Relaxed structures: P21/m TiS3(101) on Ia-3 In2O3(100)

3 cells of TiS3(101) on 1 of In2O3(100), with [010] along [001]; the film is strained by −0.6% and −4.9% in the plane and +2.6% along its normal. The learned potential PET-MAD placed the film on the substrate, for up to three pairs of terminations. DFT then relaxed up to 6 Å on each side of the interface, with the rest of the substrate held and the rest of the film rigid, and the same atoms of each slab alone.

The interface (64 In, 96 O, 108 S and 36 Ti atoms), relaxed in r2SCAN+rVV10:
304
Lattice="10.1503 0 0 0 10.1503 0 0 0 60.48" pbc="T T F"
O 6.409 3.886 6.714
O 8.836 6.259 6.714
In 5.575 2.577 7.922
In 7.619 5.078 7.946
In 9.663 7.572 7.923
In 2.544 0 8.475
O 3.721 1.761 8.617
O 1.368 8.387 8.614
O 6.556 1.081 8.981
O 8.963 3.626 8.957
O 6.267 6.527 8.954
O 8.681 9.07 8.977
O 1.162 1.143 9.461
O 3.92 9.009 9.467
O 6.185 3.774 9.565
O 9.039 6.376 9.561
In 7.704 2.471 10.226
In 7.526 7.684 10.224
In 5.189 0.315 10.328
In 10.041 9.839 10.328
In 2.545 2.448 10.378
In 9.93 4.764 10.409
In 5.3 5.39 10.406
In 2.536 7.704 10.379
O 3.901 3.886 11.242
O 1.177 6.267 11.244
O 9.044 1.218 11.328
O 6.186 8.935 11.328
O 3.561 1.08 11.633
O 1.169 3.529 11.581
O 3.909 6.622 11.582
O 1.516 9.072 11.633
O 6.309 1.545 11.785
O 8.54 3.906 11.761
O 6.691 6.246 11.759
O 8.921 8.608 11.785
In 7.613 0.001 12.544
In 2.538 5.075 12.49
In 4.769 2.532 12.847
In 0.306 7.62 12.848
In 9.796 2.534 12.864
In 5.43 7.617 12.863
In 2.538 0 13.207
In 7.613 5.076 13.237
O 1.201 1.568 13.966
O 6.276 3.507 13.966
O 8.949 6.643 13.966
O 3.874 8.582 13.966
O 8.582 1.111 14.056
O 3.507 3.964 14.056
O 1.568 6.186 14.056
O 6.643 9.04 14.056
O 3.964 1.201 14.423
O 9.04 3.874 14.423
O 6.186 6.276 14.423
O 1.111 8.949 14.423
In 0 0.34 15.392
In 2.538 2.538 15.392
In 7.613 2.538 15.392
In 5.075 4.735 15.392
In 0 5.415 15.392
In 2.538 7.613 15.392
In 7.613 7.613 15.392
In 5.075 9.81 15.392
O 6.186 1.201 16.362
O 1.111 3.874 16.362
O 3.964 6.276 16.362
O 9.04 8.949 16.362
O 1.568 1.111 16.729
O 6.643 3.964 16.729
O 8.582 6.186 16.729
O 3.507 9.04 16.729
O 8.949 1.568 16.819
O 3.874 3.507 16.819
O 1.201 6.643 16.819
O 6.276 8.582 16.819
In 7.613 0 17.59
In 2.538 5.075 17.59
In 0.34 2.538 17.93
In 5.415 2.538 17.93
In 4.735 7.613 17.93
In 9.81 7.613 17.93
In 2.538 0 18.27
In 7.613 5.075 18.27
O 3.874 1.568 19.041
O 8.949 3.507 19.041
O 6.276 6.643 19.041
O 1.201 8.582 19.041
O 6.643 1.111 19.131
O 1.568 3.964 19.131
O 3.507 6.186 19.131
O 8.582 9.04 19.131
O 1.111 1.201 19.498
O 6.186 3.874 19.498
O 9.04 6.276 19.498
O 3.964 8.949 19.498
In 5.075 0.34 20.468
In 2.538 2.538 20.468
In 7.613 2.538 20.468
In 0 4.735 20.468
In 5.075 5.415 20.468
In 2.538 7.613 20.468
In 7.613 7.613 20.468
In 0 9.81 20.468
O 9.04 1.201 21.437
O 3.964 3.874 21.437
O 1.111 6.276 21.437
O 6.186 8.949 21.437
O 3.507 1.111 21.804
O 8.582 3.964 21.804
O 6.643 6.186 21.804
O 1.568 9.04 21.804
O 6.276 1.568 21.894
O 1.201 3.507 21.894
O 3.874 6.643 21.894
O 8.949 8.582 21.894
In 2.539 5.074 22.626
In 7.615 0.002 22.65
In 4.726 2.521 23.007
In 9.848 2.523 23.017
In 0.351 7.624 23.002
In 5.379 7.624 23.016
In 2.545 10.142 23.34
In 7.604 5.068 23.377
O 1.244 1.557 24.093
O 3.47 3.913 24.113
O 1.605 6.231 24.111
O 3.839 8.579 24.107
O 8.646 1.085 24.185
O 6.592 9.062 24.167
O 6.255 3.509 24.275
O 8.966 6.629 24.258
O 4.006 1.181 24.537
O 1.076 8.957 24.535
O 8.979 3.881 24.621
O 6.235 6.258 24.621
In 4.88 4.776 25.443
In 0.186 5.359 25.429
In 7.61 2.384 25.486
In 7.631 7.763 25.461
In 0.085 0.345 25.581
In 2.654 2.434 25.631
In 2.413 7.701 25.641
In 5.01 9.799 25.587
O 6.304 1.071 26.434
O 1.142 3.779 26.354
O 3.911 6.339 26.384
O 8.95 9.071 26.429
O 1.54 1.088 26.884
O 3.935 3.597 26.883
O 1.115 6.532 26.872
O 3.528 9.059 26.883
O 6.346 8.409 27.037
O 8.864 1.76 27.13
In 7.627 10.123 27.614
In 2.5 5.044 27.689
In 4.574 7.631 27.946
In 0.496 2.51 27.98
O 1.359 3.963 29.114
O 3.595 6.153 29.1
S 0.142 0.714 30.022
S 3.517 0.697 30.024
S 6.885 0.566 30.094
S 1.807 8.166 30.128
S 8.585 8.155 30.102
S 5.237 8.181 30.291
S 8.681 5.06 30.741
S 1.68 4.822 31.009
Ti 3.474 6.549 30.997
S 5.434 4.878 31.056
Ti 0.249 6.796 31.209
Ti 6.967 6.789 31.262
S 6.995 1.94 31.61
Ti 1.865 0.035 31.746
S 0.166 1.833 31.734
S 3.533 1.887 31.683
Ti 8.605 0.03 31.763
Ti 5.177 0.089 31.789
S 8.625 5.765 32.672
S 5.157 5.986 32.749
S 1.897 6.043 32.793
S 0.149 8.755 32.784
S 3.542 8.767 32.777
S 6.931 8.771 32.82
S 0.174 3.373 34.209
S 3.549 3.377 34.208
S 6.925 3.358 34.212
S 1.845 0.694 34.326
S 5.231 0.704 34.322
S 8.608 0.697 34.323
Ti 0.15 9.403 35.344
Ti 3.534 9.403 35.344
Ti 6.917 9.403 35.344
S 1.854 7.593 35.379
S 5.237 7.593 35.379
S 8.621 7.593 35.379
S 0.17 4.565 35.849
S 3.554 4.565 35.849
S 6.937 4.565 35.849
Ti 1.864 2.755 35.893
Ti 5.247 2.755 35.893
Ti 8.63 2.755 35.893
S 0.159 1.326 36.923
S 3.542 1.326 36.923
S 6.926 1.326 36.923
S 1.818 8.78 37.029
S 5.202 8.78 37.029
S 8.585 8.78 37.029
S 0.197 6.09 38.397
S 3.58 6.09 38.397
S 6.963 6.09 38.397
S 1.856 3.405 38.502
S 5.24 3.405 38.502
S 8.623 3.405 38.502
Ti 0.15 1.977 39.533
Ti 3.534 1.977 39.533
Ti 6.917 1.977 39.533
S 1.854 0.167 39.568
S 5.237 0.167 39.568
S 8.621 0.167 39.568
S 0.17 7.289 40.038
S 3.554 7.289 40.038
S 6.937 7.289 40.038
Ti 1.864 5.479 40.082
Ti 5.247 5.479 40.082
Ti 8.63 5.479 40.082
S 0.159 4.049 41.112
S 3.542 4.049 41.112
S 6.926 4.049 41.112
S 1.818 1.354 41.218
S 5.202 1.354 41.218
S 8.585 1.354 41.218
S 0.197 8.814 42.586
S 3.58 8.814 42.586
S 6.963 8.814 42.586
S 1.856 6.129 42.691
S 5.24 6.129 42.691
S 8.623 6.129 42.691
Ti 0.15 4.7 43.721
Ti 3.534 4.7 43.721
Ti 6.917 4.7 43.721
S 1.854 2.891 43.757
S 5.237 2.891 43.757
S 8.621 2.891 43.757
S 0.17 10.013 44.226
S 3.554 10.013 44.226
S 6.937 10.013 44.226
Ti 1.864 8.202 44.271
Ti 5.247 8.202 44.271
Ti 8.63 8.202 44.271
S 0.159 6.773 45.301
S 3.542 6.773 45.301
S 6.926 6.773 45.301
S 1.818 4.078 45.407
S 5.202 4.078 45.407
S 8.585 4.078 45.407
S 0.197 1.387 46.775
S 3.58 1.387 46.775
S 6.963 1.387 46.775
S 1.856 8.852 46.88
S 5.24 8.852 46.88
S 8.623 8.852 46.88
S 1.854 5.614 47.946
S 5.237 5.614 47.946
S 8.621 5.614 47.946
Ti 0.15 7.424 47.91
Ti 3.534 7.424 47.91
Ti 6.917 7.424 47.91
S 0.17 2.587 48.415
S 3.554 2.587 48.415
S 6.937 2.587 48.415
Ti 1.864 0.776 48.46
Ti 5.247 0.776 48.46
Ti 8.63 0.776 48.46
S 0.167 9.48 49.464
S 3.551 9.48 49.464
S 6.934 9.48 49.464
S 1.843 6.801 49.588
S 5.227 6.801 49.588
S 8.61 6.801 49.588
S 1.86 1.383 51.021
S 5.243 1.383 51.021
S 8.627 1.383 51.021
S 0.171 4.26 51.06
S 3.555 4.26 51.06
S 6.938 4.26 51.06
S 1.863 8.292 52.095
S 5.246 8.292 52.095
S 8.63 8.292 52.095
Ti 0.17 10.104 52.085
Ti 3.553 10.104 52.085
Ti 6.936 10.104 52.085
Ti 1.86 3.306 52.575
Ti 5.243 3.306 52.575
Ti 8.626 3.306 52.575
S 0.166 5.117 52.925
S 3.55 5.117 52.925
S 6.933 5.117 52.925
S 0.168 2.015 53.67
S 3.551 2.015 53.67
S 6.935 2.015 53.67
S 1.86 9.446 53.773
S 5.243 9.446 53.773
S 8.627 9.446 53.773

The strained slab of P21/m TiS3(101) alone (108 S and 36 Ti atoms), relaxed in r2SCAN+rVV10:
144
Lattice="10.1503 0 0 0 10.1503 0 0 0 38.4" pbc="T T F"
S 0.162 0.691 7.318
S 3.545 0.691 7.318
S 6.928 0.691 7.318
S 1.854 8.151 7.411
S 5.237 8.151 7.411
S 8.621 8.151 7.411
S 1.854 5.035 8.169
S 5.237 5.035 8.168
S 8.62 5.035 8.168
Ti 0.162 6.858 8.505
Ti 3.545 6.858 8.505
Ti 6.929 6.858 8.505
Ti 1.854 0.057 9.013
Ti 5.237 0.057 9.013
Ti 8.62 0.057 9.013
S 0.162 1.868 8.983
S 3.545 1.868 8.983
S 6.928 1.868 8.983
S 1.855 5.891 10.028
S 5.238 5.891 10.028
S 8.621 5.891 10.028
S 0.162 8.768 10.087
S 3.545 8.768 10.087
S 6.928 8.768 10.087
S 0.174 3.357 11.51
S 3.558 3.357 11.51
S 6.941 3.357 11.51
S 1.853 0.684 11.625
S 5.236 0.684 11.625
S 8.62 0.684 11.625
Ti 0.157 9.389 12.643
Ti 3.541 9.389 12.643
Ti 6.924 9.389 12.643
S 1.861 7.58 12.679
S 5.244 7.58 12.679
S 8.627 7.58 12.679
S 0.177 4.552 13.148
S 3.561 4.552 13.148
S 6.944 4.552 13.148
Ti 1.87 2.741 13.193
Ti 5.254 2.741 13.193
Ti 8.637 2.741 13.193
S 0.166 1.312 14.223
S 3.549 1.312 14.223
S 6.933 1.312 14.223
S 1.825 8.767 14.329
S 5.208 8.767 14.329
S 8.592 8.767 14.329
S 0.203 6.076 15.697
S 3.587 6.076 15.697
S 6.97 6.076 15.697
S 1.863 3.391 15.802
S 5.247 3.391 15.802
S 8.63 3.391 15.802
Ti 0.157 1.963 16.832
Ti 3.541 1.963 16.832
Ti 6.924 1.963 16.832
S 1.861 0.153 16.868
S 5.244 0.153 16.868
S 8.627 0.153 16.868
S 0.177 7.276 17.337
S 3.561 7.276 17.337
S 6.944 7.276 17.337
Ti 1.87 5.465 17.382
Ti 5.254 5.465 17.382
Ti 8.637 5.465 17.382
S 0.166 4.036 18.412
S 3.549 4.036 18.412
S 6.933 4.036 18.412
S 1.825 1.34 18.518
S 5.208 1.34 18.518
S 8.592 1.34 18.518
S 0.203 8.8 19.886
S 3.587 8.8 19.886
S 6.97 8.8 19.886
S 1.863 6.115 19.991
S 5.247 6.115 19.991
S 8.63 6.115 19.991
Ti 0.157 4.687 21.021
Ti 3.541 4.687 21.021
Ti 6.924 4.687 21.021
S 1.861 2.877 21.057
S 5.244 2.877 21.057
S 8.627 2.877 21.057
S 0.177 9.999 21.526
S 3.561 9.999 21.526
S 6.944 9.999 21.526
Ti 1.87 8.189 21.571
Ti 5.254 8.189 21.571
Ti 8.637 8.189 21.571
S 0.166 6.76 22.601
S 3.549 6.76 22.601
S 6.933 6.76 22.601
S 1.825 4.064 22.707
S 5.208 4.064 22.707
S 8.592 4.064 22.707
S 0.203 1.374 24.075
S 3.587 1.374 24.075
S 6.97 1.374 24.075
S 1.863 8.839 24.18
S 5.247 8.839 24.18
S 8.63 8.839 24.18
S 1.861 5.601 25.245
S 5.244 5.601 25.245
S 8.627 5.601 25.245
Ti 0.157 7.411 25.21
Ti 3.541 7.411 25.21
Ti 6.924 7.411 25.21
S 0.177 2.573 25.715
S 3.561 2.573 25.715
S 6.944 2.573 25.715
Ti 1.87 0.762 25.759
Ti 5.254 0.762 25.759
Ti 8.637 0.762 25.759
S 0.174 9.467 26.763
S 3.558 9.467 26.763
S 6.941 9.467 26.763
S 1.85 6.788 26.887
S 5.234 6.788 26.887
S 8.617 6.788 26.887
S 1.866 1.369 28.321
S 5.25 1.369 28.321
S 8.633 1.369 28.321
S 0.178 4.246 28.36
S 3.561 4.246 28.36
S 6.945 4.246 28.36
S 1.87 8.278 29.394
S 5.253 8.278 29.394
S 8.636 8.278 29.394
Ti 0.176 10.091 29.385
Ti 3.56 10.091 29.385
Ti 6.943 10.091 29.385
Ti 1.866 3.292 29.875
Ti 5.25 3.292 29.875
Ti 8.633 3.292 29.875
S 0.173 5.104 30.224
S 3.557 5.104 30.224
S 6.94 5.104 30.224
S 0.174 2.002 30.97
S 3.558 2.002 30.97
S 6.941 2.002 30.97
S 1.867 9.432 31.072
S 5.25 9.432 31.072
S 8.634 9.432 31.072

The interface (64 In, 96 O, 108 S and 36 Ti atoms), relaxed in r2SCAN+rVV10:
304
Lattice="10.1503 0 0 0 10.1503 0 0 0 60.48" pbc="T T F"
O 9.063 6.175 6.75
In 9.81 7.582 7.958
In 8.007 5.124 8.167
In 4.911 7.549 8.276
O 1.586 8.314 8.402
In 2.464 0.05 8.49
O 6.762 7.004 8.51
O 3.758 1.6 8.855
O 6.848 0.972 9.049
O 9.254 3.575 8.965
O 8.887 9.05 9.046
O 3.711 6.112 9.056
O 6.502 4.15 9.238
O 4.014 9.008 9.356
O 1.096 1.173 9.5
O 9.12 6.37 9.629
In 7.719 2.528 10.076
In 5.231 0.528 10.19
In 2.558 7.486 10.303
In 2.567 2.405 10.421
In 5.186 5.231 10.389
In 7.685 7.775 10.353
In 10.044 4.728 10.501
In 10.078 9.917 10.474
O 3.969 3.799 11.292
O 1.167 6.225 11.311
O 6.163 8.992 11.271
O 9.011 1.278 11.364
O 6.661 6.248 11.609
O 1.588 8.976 11.556
O 3.58 1.018 11.671
O 6.303 1.668 11.732
O 1.238 3.496 11.664
O 8.538 3.937 11.734
O 3.912 6.586 11.757
O 8.939 8.676 11.889
In 7.537 0.091 12.534
In 2.576 5.068 12.543
In 5.429 7.638 12.84
In 4.767 2.494 12.891
In 9.784 2.545 12.889
In 0.34 7.61 12.872
In 7.593 5.089 13.207
In 2.547 10.12 13.197
O 1.201 1.568 13.97
O 6.276 3.507 13.97
O 8.949 6.643 13.97
O 3.874 8.582 13.97
O 8.582 1.111 14.06
O 3.507 3.964 14.06
O 1.568 6.186 14.06
O 6.643 9.04 14.06
O 3.964 1.201 14.427
O 9.04 3.874 14.427
O 6.186 6.276 14.427
O 1.111 8.949 14.427
In 0 0.34 15.397
In 2.538 2.538 15.397
In 7.613 2.538 15.397
In 5.075 4.735 15.397
In 0 5.415 15.397
In 2.538 7.613 15.397
In 7.613 7.613 15.397
In 5.075 9.81 15.397
O 6.186 1.201 16.366
O 1.111 3.874 16.366
O 3.964 6.276 16.366
O 9.04 8.949 16.366
O 1.568 1.111 16.733
O 6.643 3.964 16.733
O 8.582 6.186 16.733
O 3.507 9.04 16.733
O 8.949 1.568 16.824
O 3.874 3.507 16.824
O 1.201 6.643 16.824
O 6.276 8.582 16.824
In 7.613 0 17.594
In 2.538 5.075 17.594
In 0.34 2.538 17.934
In 5.415 2.538 17.934
In 4.735 7.613 17.934
In 9.81 7.613 17.934
In 2.538 0 18.275
In 7.613 5.075 18.275
O 3.874 1.568 19.045
O 8.949 3.507 19.045
O 6.276 6.643 19.045
O 1.201 8.582 19.045
O 6.643 1.111 19.135
O 1.568 3.964 19.135
O 3.507 6.186 19.135
O 8.582 9.04 19.135
O 1.111 1.201 19.502
O 6.186 3.874 19.502
O 9.04 6.276 19.502
O 3.964 8.949 19.502
In 5.075 0.34 20.472
In 2.538 2.538 20.472
In 7.613 2.538 20.472
In 0 4.735 20.472
In 5.075 5.415 20.472
In 2.538 7.613 20.472
In 7.613 7.613 20.472
In 0 9.81 20.472
O 9.04 1.201 21.442
O 3.964 3.874 21.442
O 1.111 6.276 21.442
O 6.186 8.949 21.442
O 3.507 1.111 21.809
O 8.582 3.964 21.809
O 6.643 6.186 21.809
O 1.568 9.04 21.809
O 6.276 1.568 21.899
O 1.201 3.507 21.899
O 3.874 6.643 21.899
O 8.949 8.582 21.899
In 7.603 0.024 22.679
In 2.559 5.069 22.675
In 4.726 2.517 23.021
In 9.817 2.537 23.012
In 0.363 7.628 23
In 5.377 7.648 23.004
In 7.582 5.079 23.338
In 2.589 10.088 23.352
O 1.219 1.518 24.048
O 6.251 3.535 24.101
O 1.603 6.23 24.144
O 3.834 8.511 24.136
O 8.567 1.167 24.249
O 3.502 3.92 24.232
O 8.922 6.658 24.203
O 6.56 9.124 24.186
O 1.102 8.933 24.527
O 4.028 1.147 24.573
O 9.01 3.924 24.573
O 6.192 6.31 24.563
In 0.101 5.436 25.38
In 7.565 7.739 25.436
In 0.05 0.303 25.503
In 2.573 2.385 25.522
In 7.564 2.605 25.534
In 5.025 4.825 25.543
In 4.926 9.652 25.72
In 2.447 7.703 25.757
O 1.101 3.817 26.291
O 9.016 8.978 26.363
O 3.796 6.175 26.534
O 6.11 1.151 26.648
O 6.577 4.029 26.837
O 1.436 1.134 26.87
O 0.973 6.569 26.903
O 3.305 9.204 26.874
O 6.337 8.491 26.966
O 8.759 1.687 27.097
O 3.746 3.404 27.057
In 7.63 10.036 27.442
In 2.365 5.088 27.508
In 0.358 2.571 27.829
In 5.434 2.668 27.888
O 1.321 4.125 29.034
S 1.388 9.717 29.974
S 4.752 9.659 29.989
S 3.165 2.246 30.107
S 8.163 9.819 30.061
S 9.779 2.231 30.234
S 6.439 2.256 30.153
S 6.399 5.363 30.629
Ti 1.387 3.8 30.918
S 3.17 5.569 30.975
S 9.693 5.564 30.986
Ti 4.674 3.621 31.231
Ti 8.146 3.689 31.212
S 8.077 8.49 31.606
Ti 3.071 0.207 31.699
Ti 6.403 0.185 31.729
S 4.741 8.545 31.696
S 1.369 8.557 31.654
Ti 9.863 0.2 31.75
S 6.434 4.719 32.588
S 1.383 1.685 32.704
S 2.979 4.492 32.711
S 9.885 4.464 32.705
S 4.749 1.671 32.79
S 8.104 1.676 32.758
S 1.346 7.073 34.179
S 4.724 7.075 34.181
S 8.126 7.089 34.184
S 6.439 9.745 34.296
S 3.051 9.751 34.297
S 9.823 9.751 34.291
Ti 1.365 1.045 35.316
Ti 4.749 1.045 35.316
Ti 8.132 1.045 35.316
S 3.046 2.855 35.351
S 6.429 2.855 35.351
S 9.812 2.855 35.351
S 1.345 5.882 35.82
S 4.729 5.882 35.82
S 8.112 5.882 35.82
Ti 3.036 7.693 35.865
Ti 6.419 7.693 35.865
Ti 9.803 7.693 35.865
S 1.357 9.122 36.895
S 4.74 9.122 36.895
S 8.124 9.122 36.895
S 3.081 1.667 37.001
S 6.465 1.667 37.001
S 9.848 1.667 37.001
S 1.319 4.358 38.369
S 4.703 4.358 38.369
S 8.086 4.358 38.369
S 3.043 7.043 38.474
S 6.426 7.043 38.474
S 9.81 7.043 38.474
S 3.046 0.131 39.54
S 6.429 0.131 39.54
S 9.812 0.131 39.54
Ti 1.365 8.471 39.504
Ti 4.749 8.471 39.504
Ti 8.132 8.471 39.504
S 1.345 3.159 40.009
S 4.729 3.159 40.009
S 8.112 3.159 40.009
Ti 3.036 4.969 40.054
Ti 6.419 4.969 40.054
Ti 9.803 4.969 40.054
S 1.357 6.398 41.084
S 4.74 6.398 41.084
S 8.124 6.398 41.084
S 3.081 9.094 41.19
S 6.465 9.094 41.19
S 9.848 9.094 41.19
S 1.319 1.634 42.558
S 4.703 1.634 42.558
S 8.086 1.634 42.558
S 3.043 4.319 42.663
S 6.426 4.319 42.663
S 9.81 4.319 42.663
Ti 1.365 5.747 43.693
Ti 4.749 5.747 43.693
Ti 8.132 5.747 43.693
S 3.046 7.557 43.729
S 6.429 7.557 43.729
S 9.812 7.557 43.729
S 1.345 0.435 44.198
S 4.729 0.435 44.198
S 8.112 0.435 44.198
Ti 3.036 2.245 44.243
Ti 6.419 2.245 44.243
Ti 9.803 2.245 44.243
S 1.357 3.675 45.273
S 4.74 3.675 45.273
S 8.124 3.675 45.273
S 3.081 6.37 45.379
S 6.465 6.37 45.379
S 9.848 6.37 45.379
S 1.319 9.061 46.747
S 4.703 9.061 46.747
S 8.086 9.061 46.747
S 3.043 1.595 46.852
S 6.426 1.595 46.852
S 9.81 1.595 46.852
Ti 1.365 3.023 47.882
Ti 4.749 3.023 47.882
Ti 8.132 3.023 47.882
S 3.046 4.833 47.917
S 6.429 4.833 47.917
S 9.812 4.833 47.917
S 1.345 7.861 48.387
S 4.729 7.861 48.387
S 8.112 7.861 48.387
Ti 3.036 9.672 48.432
Ti 6.419 9.672 48.432
Ti 9.803 9.672 48.432
S 1.349 0.967 49.435
S 4.732 0.967 49.435
S 8.115 0.967 49.435
S 3.056 3.647 49.559
S 6.439 3.647 49.559
S 9.823 3.647 49.559
S 1.345 6.188 51.032
S 4.728 6.188 51.032
S 8.112 6.188 51.032
S 3.04 9.065 50.993
S 6.423 9.065 50.993
S 9.807 9.065 50.993
Ti 1.346 0.344 52.057
Ti 4.73 0.344 52.057
Ti 8.113 0.344 52.057
S 3.037 2.156 52.066
S 6.42 2.156 52.066
S 9.803 2.156 52.066
Ti 3.04 7.142 52.547
Ti 6.423 7.142 52.547
Ti 9.807 7.142 52.547
S 1.35 5.33 52.896
S 4.733 5.33 52.896
S 8.116 5.33 52.896
S 1.348 8.432 53.642
S 4.732 8.432 53.642
S 8.115 8.432 53.642
S 3.039 1.002 53.745
S 6.423 1.002 53.745
S 9.806 1.002 53.745
